Relaxed point defects in Mg4TiN4 (P-1)

Each is one defect in a periodic cell, named by the atoms that it adds and removes. Nearby atoms may have rearranged, and its site needn't be the most stable one. Unless it was free, the lattice is the bulk crystal's, which may come from another functional.

Ti in place of one N atom (Mg32N31Ti9, charge +3, atomic moments summing to 1.2 μB), loosely relaxed in r2SCAN:
72
Lattice="8.8894 -5.072 -0.0012 -6.3406 -2.5624 -7.7553 6.4677 2.5222 -7.7553" pbc="T T T"
N 6.749 -3.864 -14.505
Ti 7.894 -5.017 -13.399
Mg 5.734 -2.412 -13.4
N 9.43 -3.903 -13.126
N 4.03 -3.966 -13.031
Mg 5.805 -4.171 -11.867
N 7.099 -5.622 -11.767
N 3.473 -0.443 -11.826
Mg 3.114 -2.484 -11.628
Mg 8.563 -2.549 -11.611
Mg 1.424 -0.06 -11.587
N 1.072 -2.146 -11.467
N 6.417 -2.275 -11.436
N 3.976 -3.829 -10.063
N 9.49 -3.747 -10.079
Mg 7.828 -4.98 -9.958
Mg 4.234 0.141 -10.009
Ti 0.206 -2.666 -9.907
Ti 2.137 -4.825 -9.812
Ti 11.063 -2.663 -9.825
Ti 5.588 -2.676 -9.736
N 2.933 -6.282 -8.707
N 10.408 -1.274 -8.653
N 6.654 -3.777 -8.572
N -0.338 -1.302 -8.642
N 4.973 -1.286 -8.64
N 12.074 -3.768 -8.55
Mg -2.316 -2.62 -8.455
Mg -0.7 -5.037 -8.387
Mg 8.56 -2.641 -8.422
Mg 13.9 -2.629 -8.397
Mg 4.792 -4.976 -8.264
Mg 3.133 -2.548 -8.331
Mg 1.361 0.09 -8.3
Mg 6.733 0.079 -8.313
Mg 9.511 -0.035 -7.215
Mg 7.577 -5.171 -7.149
Mg 4.105 -0.069 -7.116
Mg -5.016 -2.426 -7.045
Mg 0.376 -2.395 -7.023
Mg 5.787 -2.433 -7.004
Mg 11.245 -2.419 -7.032
N 5.698 -6.333 -6.926
Mg 2.174 -5.175 -6.945
N -1.586 -3.745 -6.896
N 2.268 -1.285 -6.865
N 7.694 -1.278 -6.888
N 3.894 -3.798 -6.786
N 5.884 1.267 -6.84
N 9.307 -3.784 -6.745
Ti -2.179 -2.363 -5.667
Ti 8.713 -2.346 -5.681
Ti 3.278 -2.416 -5.593
Mg 1.172 -0.228 -5.461
Mg 6.569 -0.123 -5.466
Mg 4.664 -5.193 -5.41
N -0.574 -1.346 -5.373
N 4.896 -1.366 -5.346
N 2.369 -3.032 -4.045
N 8.118 -2.96 -3.854
Mg 4.052 0.018 -3.872
Mg 7.524 -5.088 -3.839
Mg 0.339 -2.621 -3.83
Mg 5.836 -2.549 -3.758
Mg 10.244 -3.022 -3.708
N 5.527 -4.605 -3.638
N 2.003 0.193 -3.63
Mg 3.209 -2.37 -2.298
N -0.484 -1.262 -2.314
N 4.962 -1.179 -2.324
Ti 1.07 -0.218 -2.041
N 2.116 -1.219 -0.804

Ti in place of one N atom (Mg32N31Ti9, charge +5), loosely relaxed in r2SCAN:
72
Lattice="8.8894 -5.072 -0.0012 -6.3406 -2.5624 -7.7553 6.4677 2.5222 -7.7553" pbc="T T T"
N 6.875 -3.94 -14.571
Ti 7.973 -5.037 -13.367
Mg 5.849 -2.676 -13.287
N 4.087 -3.917 -13.145
N 9.476 -3.949 -13.105
Mg 5.358 -5.128 -11.902
Mg 3.364 -2.378 -11.823
N 3.542 -0.382 -11.797
Mg 8.67 -2.458 -11.655
N -1.582 -0.833 -11.627
Mg 1.53 0.021 -11.546
N 6.553 -2.487 -11.345
N 1.203 -2.197 -11.33
Mg 3.215 -5.642 -10.499
Ti 1.627 -3.782 -10.391
Ti -0.506 -1.964 -10.381
N 9.506 -3.679 -10.068
N 3.59 -3.613 -10.075
Mg 7.67 -4.561 -10.03
Mg 4.299 0.133 -9.972
Ti 5.499 -2.732 -9.787
Ti 11.133 -2.68 -9.814
N 3.194 -6.498 -8.671
N 5.034 -1.299 -8.655
N -0.479 -1.17 -8.707
N 12.132 -3.8 -8.552
N 10.546 -1.278 -8.644
N 6.502 -3.796 -8.548
Mg -0.566 -4.999 -8.363
Mg -2.282 -2.672 -8.364
Mg 14.039 -2.678 -8.394
Mg 8.628 -2.581 -8.369
Mg 3.174 -2.543 -8.305
Mg 6.812 0.018 -8.283
Mg 1.334 0.109 -8.321
Mg 4.827 -5.093 -8.172
Mg 2.239 -5.291 -7.173
Mg 7.558 -5.137 -7.14
Mg 0.346 -2.374 -7.148
Mg 11.336 -2.426 -7.098
Mg 4.14 -0.087 -7.144
Mg 9.666 -0.099 -7.148
Mg -4.931 -2.528 -7.019
Mg 5.818 -2.447 -7.039
N -3.121 -1.329 -6.864
N 2.227 -1.311 -6.904
N 3.834 -3.876 -6.788
N -1.379 -3.793 -6.814
N 9.295 -3.788 -6.764
N 7.749 -1.318 -6.838
N 5.975 1.24 -6.781
Ti 3.248 -2.456 -5.658
Ti -2.063 -2.382 -5.642
Ti 8.797 -2.364 -5.628
Mg 1.152 -0.149 -5.453
Mg 4.707 -5.257 -5.431
N 4.853 -1.393 -5.412
Mg 6.598 -0.198 -5.449
N -0.528 -1.309 -5.346
N 2.399 -2.858 -3.998
Mg 3.758 -0.234 -3.982
Mg 7.502 -5.12 -3.824
N 7.855 -2.714 -3.826
Mg 0.34 -2.633 -3.825
Mg 5.697 -2.612 -3.849
N 5.509 -4.637 -3.666
N 1.909 0.652 -3.653
N 5.026 -1.121 -2.38
N -0.398 -1.275 -2.304
Mg 3.3 -2.469 -2.203
Ti 1.221 -0.335 -2.019
N 2.256 -1.334 -0.776

Ti in place of one N atom (Mg32N31Ti9, charge +7), loosely relaxed in r2SCAN:
72
Lattice="8.8894 -5.072 -0.0012 -6.3406 -2.5624 -7.7553 6.4677 2.5222 -7.7553" pbc="T T T"
N 6.904 -3.886 -14.622
Ti 7.958 -5.048 -13.366
Mg 5.838 -2.665 -13.287
N 4.094 -3.894 -13.161
N 9.478 -3.992 -13.099
Mg 5.367 -5.017 -11.846
Mg 3.387 -2.402 -11.78
N 3.601 -0.408 -11.78
Mg 8.631 -2.524 -11.657
N -1.586 -0.874 -11.612
Mg 1.593 0.041 -11.566
N 1.252 -2.179 -11.406
N 6.522 -2.683 -11.337
Mg 3.202 -5.591 -10.519
Ti 1.456 -3.817 -10.509
Ti -0.398 -1.915 -10.387
N 9.502 -3.712 -10.076
Mg 7.632 -4.55 -10.027
N -0.466 -3.835 -9.973
N 3.541 -3.615 -10.007
Mg 4.301 0.141 -9.956
Ti 5.467 -2.758 -9.754
Ti 11.113 -2.694 -9.817
N 3.136 -6.479 -8.682
N 10.504 -1.28 -8.655
N -0.484 -1.161 -8.71
N 5.038 -1.287 -8.634
N 6.482 -3.795 -8.509
N 12.123 -3.792 -8.546
Mg 14.037 -2.673 -8.405
Mg 8.594 -2.595 -8.38
Mg -0.65 -5.116 -8.297
Mg -2.266 -2.609 -8.314
Mg 3.231 -2.477 -8.304
Mg 6.787 0.024 -8.302
Mg 1.328 0.125 -8.322
Mg 4.784 -5.072 -8.184
Mg 4.132 -0.072 -7.157
Mg 2.307 -5.394 -7.052
Mg 7.53 -5.094 -7.13
Mg 11.307 -2.445 -7.093
Mg 0.287 -2.268 -7.058
Mg 9.641 -0.08 -7.15
Mg -4.928 -2.535 -7.036
Mg 5.841 -2.413 -7.024
N -3.146 -1.319 -6.857
N 2.198 -1.327 -6.905
N 7.75 -1.283 -6.873
N 3.75 -3.884 -6.782
N -1.318 -3.755 -6.831
N 9.301 -3.773 -6.791
N 5.955 1.247 -6.789
Ti 8.813 -2.341 -5.673
Ti 3.204 -2.472 -5.633
Ti -2.073 -2.367 -5.63
Mg 6.598 -0.189 -5.471
Mg 1.118 -0.106 -5.451
Mg 4.695 -5.252 -5.433
N 4.829 -1.402 -5.338
N -0.556 -1.271 -5.344
Mg 3.713 -0.104 -4.117
N 2.316 -2.936 -4.017
Mg 5.731 -2.687 -3.871
N 7.873 -2.721 -3.934
Mg 7.502 -5.132 -3.821
Mg 0.283 -2.626 -3.827
N 5.508 -4.683 -3.666
N 1.898 0.699 -3.666
N -0.384 -1.277 -2.299
Mg 3.124 -2.591 -2.214
Ti 1.214 -0.292 -2.048
N 2.326 -1.273 -0.839

Ti in place of one N atom (Mg32N31Ti9, charge -1), loosely relaxed in r2SCAN:
72
Lattice="8.8894 -5.072 -0.0012 -6.3406 -2.5624 -7.7553 6.4677 2.5222 -7.7553" pbc="T T T"
N 6.796 -3.873 -14.606
Ti 7.827 -4.991 -13.392
N 9.414 -3.908 -13.174
Mg 5.731 -2.705 -13.24
N 3.973 -3.851 -13.123
N 6.893 -5.593 -11.822
N 3.596 -0.016 -11.757
Mg 4.863 -5.133 -11.623
Mg 3.196 -2.485 -11.635
Mg 8.649 -2.512 -11.635
Mg 1.484 0.082 -11.573
N 6.529 -2.157 -11.43
N 1.195 -2.023 -11.426
Mg 7.768 -4.987 -10.054
N 4.069 -3.768 -10.109
N 9.451 -3.792 -10.057
Mg 2.285 -4.99 -10.015
Ti 0.223 -2.688 -9.888
Ti 5.689 -2.726 -9.832
Mg 4.29 0.036 -9.805
Ti 11.066 -2.751 -9.671
N 3.08 -6.402 -8.704
N -0.38 -1.322 -8.697
N 1.225 -3.832 -8.649
N 6.698 -3.834 -8.604
N 5.138 -1.33 -8.634
N 10.378 -1.303 -8.579
Mg -2.284 -2.73 -8.463
Mg 3.123 -2.739 -8.458
Mg 13.858 -2.598 -8.478
Mg -0.597 -5.136 -8.438
Mg 4.825 -5.055 -8.389
Mg 8.569 -2.692 -8.395
Mg 1.335 0.007 -8.363
N 3.183 1.149 -8.383
Mg 6.808 0.022 -8.249
Mg 2.162 -5.22 -7.185
Mg 0.449 -2.519 -7.151
Mg 9.574 -0.091 -7.155
Mg 7.575 -5.152 -7.142
Mg -5.044 -2.479 -7.089
N -3.145 -1.396 -7.064
Mg 4.195 -0.151 -7.099
Mg 5.872 -2.539 -7.006
Mg 11.261 -2.454 -6.991
N 2.357 -1.437 -7.023
N 3.88 -3.887 -6.911
N 7.695 -1.294 -6.873
N -1.503 -3.838 -6.823
N 5.922 1.267 -6.821
N 9.342 -3.851 -6.709
Ti 3.352 -2.515 -5.677
Ti -2.033 -2.322 -5.74
Mg 1.495 -0.282 -5.699
Mg 4.702 -5.213 -5.61
Ti 8.715 -2.352 -5.643
N -0.345 -1.425 -5.524
N 4.866 -1.338 -5.393
Mg 6.608 -0.142 -5.399
Mg 8.577 -4.758 -4.313
N 2.406 -2.936 -4.095
N 7.837 -2.886 -4.059
Mg 0.365 -2.62 -3.899
Mg 3.965 -0.01 -3.895
Mg 5.766 -2.69 -3.822
N 1.798 0.419 -3.786
Ti 6.417 -5.529 -3.565
N -0.573 -1.093 -2.473
N 4.939 -1.166 -2.385
Mg 3.273 -2.482 -2.282
Ti 1.095 -0.191 -2.072
N 2.118 -1.322 -0.883

Ti in place of one N atom (Mg32N31Ti9, charge -3), loosely relaxed in r2SCAN:
72
Lattice="8.8894 -5.072 -0.0012 -6.3406 -2.5624 -7.7553 6.4677 2.5222 -7.7553" pbc="T T T"
N 6.787 -3.877 -14.604
Ti 7.801 -4.988 -13.392
Mg 5.722 -2.696 -13.26
N 9.396 -3.896 -13.18
N 3.979 -3.896 -13.128
N 6.893 -5.579 -11.802
Mg 3.153 -2.371 -11.768
Mg 8.641 -2.51 -11.651
Mg 4.86 -5.134 -11.636
Mg 1.491 0.066 -11.621
N 3.582 0.082 -11.647
N 6.518 -2.153 -11.439
N 1.153 -2.016 -11.355
N 4.059 -3.756 -10.133
N 9.445 -3.783 -10.08
Mg 2.288 -4.996 -10.017
Mg 7.779 -4.993 -10.048
Ti 0.222 -2.696 -9.857
Ti 5.678 -2.731 -9.843
Mg 4.306 0.046 -9.786
Ti 11.05 -2.728 -9.659
N 3.097 -6.408 -8.678
N -0.369 -1.314 -8.682
N 1.244 -3.841 -8.641
N 6.696 -3.842 -8.623
N 5.139 -1.334 -8.63
Mg -2.279 -2.741 -8.474
Mg 3.118 -2.739 -8.474
Mg 13.875 -2.59 -8.467
N 10.349 -1.297 -8.54
Mg -0.6 -5.15 -8.436
Mg 4.822 -5.068 -8.4
Mg 8.567 -2.69 -8.394
Mg 1.34 -0.005 -8.378
N 3.177 1.148 -8.41
Mg 6.823 0.026 -8.242
Mg 2.179 -5.234 -7.173
Mg 7.575 -5.182 -7.123
Mg 0.412 -2.544 -7.118
N -3.121 -1.378 -7.111
Mg 4.191 -0.136 -7.085
Mg 9.544 0.001 -7.066
Mg -4.975 -2.581 -7.012
Mg 5.874 -2.547 -7.01
Mg 11.253 -2.469 -6.982
N 2.362 -1.445 -7.026
N 3.895 -3.882 -6.922
N -1.404 -3.821 -6.87
N 7.676 -1.342 -6.88
N 5.882 1.263 -6.822
N 9.34 -3.876 -6.732
Ti -2.149 -2.38 -5.756
Ti 3.364 -2.514 -5.678
Ti 8.715 -2.387 -5.66
Mg 1.491 -0.292 -5.704
Mg 4.719 -5.218 -5.623
N -0.376 -1.441 -5.505
N 4.887 -1.333 -5.396
Mg 6.697 -0.087 -5.421
Mg 8.587 -4.797 -4.309
N 2.397 -2.931 -4.106
N 7.842 -2.925 -4.059
Mg 0.345 -2.613 -3.907
Mg 3.977 0 -3.91
Mg 5.772 -2.661 -3.823
N 1.798 0.422 -3.793
Ti 6.425 -5.467 -3.525
N 4.931 -1.163 -2.392
N -0.551 -1.103 -2.441
Mg 3.28 -2.493 -2.283
Ti 1.109 -0.186 -2.068
N 2.136 -1.334 -0.945

Ti in place of one N atom (Mg32N31Ti9, charge +2, atomic moments summing to 0.7 μB), loosely relaxed in r2SCAN:
72
Lattice="8.8894 -5.072 -0.0012 -6.3406 -2.5624 -7.7553 6.4677 2.5222 -7.7553" pbc="T T T"
N 6.732 -3.9 -14.459
Ti 7.883 -5.032 -13.378
Mg 5.768 -2.392 -13.425
N 9.426 -3.903 -13.13
N 4.013 -3.964 -13.033
Mg 5.788 -4.165 -11.877
N 7.082 -5.62 -11.751
N 3.473 -0.44 -11.821
Mg 3.104 -2.481 -11.601
Mg 8.567 -2.547 -11.614
Mg 1.427 -0.058 -11.587
N 6.429 -2.271 -11.453
N 1.05 -2.134 -11.481
N 4.049 -3.841 -10.096
N 9.494 -3.748 -10.08
Mg 7.831 -4.988 -9.956
Mg 4.24 0.137 -10.005
Ti 0.238 -2.671 -9.892
Ti 2.114 -4.844 -9.808
Ti 11.069 -2.662 -9.829
Ti 5.615 -2.684 -9.743
N 2.94 -6.276 -8.694
N 10.395 -1.281 -8.655
N 6.67 -3.78 -8.557
N 12.073 -3.771 -8.556
N -0.333 -1.3 -8.629
N 4.976 -1.293 -8.644
Mg -2.306 -2.615 -8.473
Mg -0.686 -5.043 -8.431
Mg 8.559 -2.648 -8.421
Mg 13.883 -2.601 -8.389
Mg 3.115 -2.55 -8.359
Mg 4.795 -4.974 -8.283
Mg 1.371 0.074 -8.3
Mg 6.726 0.08 -8.314
Mg 9.516 -0.034 -7.207
Mg 7.588 -5.172 -7.147
Mg -5.02 -2.417 -7.054
Mg 4.105 -0.071 -7.12
Mg 0.405 -2.404 -7.021
Mg 5.782 -2.442 -7.004
Mg 11.243 -2.42 -7.032
N 5.703 -6.333 -6.932
Mg 2.152 -5.163 -6.939
N -1.612 -3.749 -6.903
N 7.69 -1.279 -6.891
N 3.906 -3.79 -6.798
N 2.287 -1.27 -6.844
N 5.874 1.26 -6.84
N 9.316 -3.78 -6.747
Ti -2.183 -2.37 -5.67
Ti 8.704 -2.348 -5.679
Ti 3.285 -2.418 -5.591
Mg 1.171 -0.219 -5.456
Mg 6.564 -0.134 -5.47
Mg 4.657 -5.192 -5.431
N -0.573 -1.351 -5.372
N 4.9 -1.372 -5.344
N 2.378 -3.027 -4.034
N 8.114 -2.959 -3.862
Mg 4.053 0.018 -3.855
Mg 7.517 -5.08 -3.834
Mg 0.344 -2.622 -3.833
N 5.508 -4.622 -3.661
Mg 10.237 -3.008 -3.679
Mg 5.832 -2.555 -3.727
N 1.992 0.204 -3.626
Mg 3.208 -2.362 -2.289
N -0.484 -1.253 -2.316
N 4.929 -1.158 -2.324
Ti 1.069 -0.201 -2.036
N 2.106 -1.223 -0.802

Ti in place of one N atom (Mg32N31Ti9, charge +4, atomic moments summing to 0.8 μB), loosely relaxed in r2SCAN:
72
Lattice="8.8894 -5.072 -0.0012 -6.3406 -2.5624 -7.7553 6.4677 2.5222 -7.7553" pbc="T T T"
N 6.856 -3.958 -14.545
Ti 7.976 -5.048 -13.361
Mg 5.825 -2.672 -13.271
N 4.08 -3.922 -13.129
N 9.474 -3.942 -13.108
Mg 5.374 -5.159 -11.923
Mg 3.315 -2.397 -11.793
N 3.554 -0.39 -11.794
Mg 8.662 -2.458 -11.648
N -1.568 -0.85 -11.618
Mg 1.535 0.009 -11.563
N 1.228 -2.197 -11.401
N 6.547 -2.417 -11.345
Mg 3.21 -5.606 -10.53
Ti -0.415 -1.988 -10.355
Ti 1.533 -3.805 -10.321
N 9.499 -3.687 -10.073
Mg 7.673 -4.601 -10.008
N 3.583 -3.61 -10.047
Mg 4.301 0.135 -9.974
Ti 5.483 -2.724 -9.796
Ti 11.121 -2.684 -9.813
N 3.179 -6.482 -8.683
N 5.029 -1.295 -8.654
N -0.471 -1.15 -8.691
N 6.501 -3.79 -8.557
N 12.131 -3.798 -8.557
N 10.532 -1.283 -8.639
Mg -2.266 -2.662 -8.371
Mg 14.033 -2.667 -8.396
Mg 8.617 -2.586 -8.376
Mg -0.565 -5.011 -8.349
Mg 3.15 -2.546 -8.301
Mg 6.808 0.021 -8.294
Mg 1.331 0.106 -8.313
Mg 4.813 -5.074 -8.187
Mg 2.22 -5.268 -7.172
Mg 0.37 -2.391 -7.168
Mg 7.562 -5.135 -7.133
Mg 11.319 -2.434 -7.092
Mg 4.139 -0.083 -7.142
Mg 9.656 -0.094 -7.145
Mg -4.934 -2.512 -7.031
Mg 5.817 -2.441 -7.046
N -3.124 -1.321 -6.869
N 2.246 -1.289 -6.886
N 7.744 -1.313 -6.861
N 3.846 -3.865 -6.777
N -1.401 -3.797 -6.814
N 9.301 -3.788 -6.768
N 5.978 1.242 -6.792
Ti -2.065 -2.385 -5.64
Ti 3.256 -2.446 -5.649
Ti 8.782 -2.363 -5.631
Mg 6.611 -0.196 -5.456
Mg 4.702 -5.254 -5.439
N 4.864 -1.391 -5.405
Mg 1.155 -0.151 -5.45
N -0.525 -1.317 -5.348
N 2.409 -2.856 -3.989
Mg 3.798 -0.225 -3.961
N 7.854 -2.73 -3.88
Mg 5.716 -2.636 -3.857
Mg 7.506 -5.106 -3.834
Mg 0.34 -2.653 -3.823
N 5.499 -4.659 -3.666
N 1.92 0.649 -3.65
N 5.092 -1.161 -2.366
N -0.4 -1.269 -2.307
Mg 3.314 -2.462 -2.202
Ti 1.215 -0.317 -2.028
N 2.261 -1.316 -0.789

Ti in place of one N atom (Mg32N31Ti9, charge +6, atomic moments summing to 0.5 μB), loosely relaxed in r2SCAN:
72
Lattice="8.8894 -5.072 -0.0012 -6.3406 -2.5624 -7.7553 6.4677 2.5222 -7.7553" pbc="T T T"
N 6.888 -3.912 -14.606
Ti 7.957 -5.038 -13.367
Mg 5.834 -2.671 -13.284
N 4.077 -3.895 -13.161
N 9.474 -3.969 -13.108
Mg 5.347 -5 -11.825
Mg 3.354 -2.428 -11.758
N 3.585 -0.426 -11.792
Mg 8.65 -2.503 -11.659
N -1.599 -0.851 -11.618
Mg 1.582 0.039 -11.566
N 6.547 -2.666 -11.345
N 1.24 -2.189 -11.337
Mg 3.188 -5.586 -10.499
Ti 1.371 -3.831 -10.398
Ti -0.434 -1.898 -10.394
N -0.711 -3.804 -10.066
N 9.507 -3.705 -10.072
Mg 7.639 -4.533 -10.032
N 3.631 -3.639 -10.036
Mg 4.302 0.132 -9.969
Ti 5.479 -2.751 -9.762
Ti 11.121 -2.692 -9.813
N 3.156 -6.491 -8.674
N -0.493 -1.162 -8.703
N 12.127 -3.796 -8.551
N 5.036 -1.286 -8.645
N 10.525 -1.28 -8.649
N 6.505 -3.786 -8.51
Mg 14.041 -2.679 -8.4
Mg 8.599 -2.591 -8.368
Mg -0.607 -5.081 -8.313
Mg -2.253 -2.626 -8.328
Mg 3.187 -2.537 -8.329
Mg 6.797 0.023 -8.296
Mg 1.326 0.119 -8.322
Mg 4.801 -5.068 -8.196
Mg 4.128 -0.087 -7.165
Mg 2.272 -5.334 -7.115
Mg 7.539 -5.108 -7.131
Mg 11.314 -2.441 -7.086
Mg 0.319 -2.32 -7.098
Mg 9.656 -0.083 -7.145
Mg -4.927 -2.524 -7.033
Mg 5.824 -2.422 -7.038
N -3.136 -1.323 -6.86
N 2.213 -1.32 -6.91
N 7.749 -1.29 -6.853
N 3.796 -3.873 -6.779
N -1.335 -3.77 -6.827
N 9.301 -3.773 -6.776
N 5.968 1.247 -6.782
Ti 3.22 -2.461 -5.648
Ti -2.067 -2.379 -5.636
Ti 8.8 -2.348 -5.647
Mg 6.601 -0.191 -5.455
Mg 1.133 -0.118 -5.455
Mg 4.697 -5.255 -5.445
N 4.833 -1.39 -5.376
N -0.541 -1.289 -5.347
Mg 3.732 -0.121 -4.09
N 2.356 -2.91 -4.005
Mg 5.702 -2.689 -3.904
N 7.847 -2.711 -3.876
Mg 7.51 -5.129 -3.822
Mg 0.316 -2.617 -3.828
N 5.51 -4.691 -3.673
N 1.897 0.695 -3.661
N -0.384 -1.277 -2.303
Mg 3.211 -2.545 -2.212
Ti 1.22 -0.296 -2.041
N 2.322 -1.285 -0.83

Ti in place of one Mg atom (Mg31N32Ti9, charge +2), loosely relaxed in r2SCAN:
72
Lattice="8.8894 -5.072 -0.0012 -6.3406 -2.5624 -7.7553 6.4677 2.5222 -7.7553" pbc="T T T"
N 6.812 -3.878 -14.669
Ti 7.85 -4.98 -13.413
Mg 5.736 -2.714 -13.231
N 3.996 -3.903 -13.149
N 9.428 -3.91 -13.149
N 6.995 -5.553 -11.827
N 3.487 -0.38 -11.832
Mg 8.569 -2.53 -11.665
Mg 4.954 -5.132 -11.609
Mg 3.206 -2.486 -11.65
Mg 1.437 -0.08 -11.61
N 1.15 -2.157 -11.418
N 6.528 -2.132 -11.439
N 4.097 -3.765 -10.123
N 9.52 -3.757 -10.114
Mg 7.793 -4.96 -10.04
Mg 2.386 -4.932 -10.023
Mg 4.338 0.109 -10.042
Ti 5.679 -2.705 -9.854
Ti 0.291 -2.712 -9.846
Ti 11.075 -2.692 -9.841
N 3.091 -6.377 -8.698
N -0.382 -1.327 -8.705
N 5.064 -1.297 -8.679
N 10.468 -1.32 -8.686
N 1.3 -3.791 -8.581
N 6.716 -3.809 -8.597
N 12.127 -3.785 -8.624
Mg -2.274 -2.674 -8.406
Mg 3.175 -2.667 -8.427
Mg 8.573 -2.678 -8.428
Mg 14.016 -2.664 -8.426
Mg -0.552 -5.03 -8.305
Mg 4.849 -5.011 -8.341
Mg 1.389 0.072 -8.331
Mg 6.813 0.071 -8.338
Mg 2.204 -5.194 -7.177
Mg 7.623 -5.19 -7.188
Mg 4.163 -0.089 -7.222
Mg 9.598 -0.096 -7.182
Mg 5.883 -2.464 -7.112
Mg -4.987 -2.446 -7.087
Mg 0.434 -2.447 -7.078
Mg 11.291 -2.442 -7.078
N -3.122 -1.309 -6.915
N 2.346 -1.285 -6.897
N 7.759 -1.304 -6.921
N -1.467 -3.825 -6.831
N 3.937 -3.832 -6.826
N 9.372 -3.806 -6.802
N 5.901 1.229 -6.815
Ti -2.086 -2.406 -5.667
Ti 3.335 -2.446 -5.666
Ti 8.771 -2.381 -5.677
Mg 4.665 -5.248 -5.488
Mg 1.232 -0.164 -5.468
Mg 6.692 -0.143 -5.472
N -0.509 -1.325 -5.406
N 5.036 -1.483 -5.316
N 2.458 -2.975 -4.097
N 7.734 -2.864 -4.051
Mg 7.553 -5.055 -3.905
Mg 0.401 -2.583 -3.864
Ti 5.843 -2.571 -3.851
Mg 4.071 0.042 -3.898
N 5.453 -4.456 -3.712
N 2.023 0.44 -3.684
N 5.083 -1.344 -2.42
N -0.432 -1.195 -2.367
Mg 3.254 -2.438 -2.285
Ti 1.164 -0.144 -2.1
N 2.219 -1.251 -0.859

Ti in place of one Mg atom (Mg31N32Ti9, charge +1, atomic moments summing to 0.6 μB), loosely relaxed in r2SCAN:
72
Lattice="8.8894 -5.072 -0.0012 -6.3406 -2.5624 -7.7553 6.4677 2.5222 -7.7553" pbc="T T T"
N 6.809 -3.868 -14.667
Ti 7.846 -4.97 -13.415
N 3.993 -3.901 -13.152
N 9.432 -3.904 -13.151
Mg 5.732 -2.711 -13.238
N 6.982 -5.535 -11.832
N 3.5 -0.399 -11.833
Mg 8.577 -2.527 -11.665
Mg 4.939 -5.13 -11.608
Mg 3.196 -2.497 -11.65
Mg 1.447 -0.076 -11.615
N 1.147 -2.15 -11.426
N 6.528 -2.135 -11.439
N 4.089 -3.765 -10.116
N 9.522 -3.758 -10.118
Mg 7.789 -4.957 -10.043
Mg 2.367 -4.94 -10.005
Mg 4.339 0.103 -10.034
Ti 0.266 -2.704 -9.853
Ti 5.675 -2.702 -9.85
Ti 11.086 -2.695 -9.828
N 3.095 -6.376 -8.69
N -0.379 -1.307 -8.699
N 5.063 -1.302 -8.668
N 10.452 -1.318 -8.69
N 1.295 -3.779 -8.58
N 6.713 -3.804 -8.603
N 12.127 -3.793 -8.611
Mg -0.546 -5.031 -8.361
Mg -2.266 -2.677 -8.428
Mg 3.167 -2.662 -8.419
Mg 8.574 -2.67 -8.434
Mg 14.008 -2.645 -8.437
Mg 4.845 -5.007 -8.338
Mg 1.384 0.069 -8.334
Mg 6.806 0.072 -8.332
Mg 2.204 -5.18 -7.171
Mg 7.612 -5.173 -7.177
Mg 4.166 -0.094 -7.197
Mg 9.596 -0.093 -7.189
Mg 5.874 -2.476 -7.058
Mg -4.989 -2.444 -7.087
Mg 0.434 -2.44 -7.088
Mg 11.285 -2.435 -7.078
N -3.121 -1.315 -6.922
N 2.332 -1.279 -6.901
N 7.751 -1.293 -6.921
N -1.466 -3.828 -6.84
N 3.933 -3.819 -6.824
N 9.379 -3.803 -6.812
N 5.903 1.244 -6.818
Ti -2.085 -2.416 -5.674
Ti 3.34 -2.418 -5.654
Ti 8.762 -2.388 -5.689
Mg 4.679 -5.232 -5.503
Mg 1.232 -0.16 -5.472
Mg 6.659 -0.147 -5.462
N -0.503 -1.339 -5.411
N 4.985 -1.428 -5.308
N 2.459 -2.979 -4.087
N 7.81 -2.925 -4.048
Mg 7.576 -5.083 -3.908
Ti 5.925 -2.688 -3.852
Mg 0.408 -2.59 -3.864
Mg 4.072 0.042 -3.896
N 5.492 -4.55 -3.709
N 2.013 0.444 -3.684
N 5.051 -1.277 -2.421
N -0.425 -1.207 -2.363
Mg 3.275 -2.414 -2.296
Ti 1.164 -0.144 -2.098
N 2.213 -1.25 -0.859
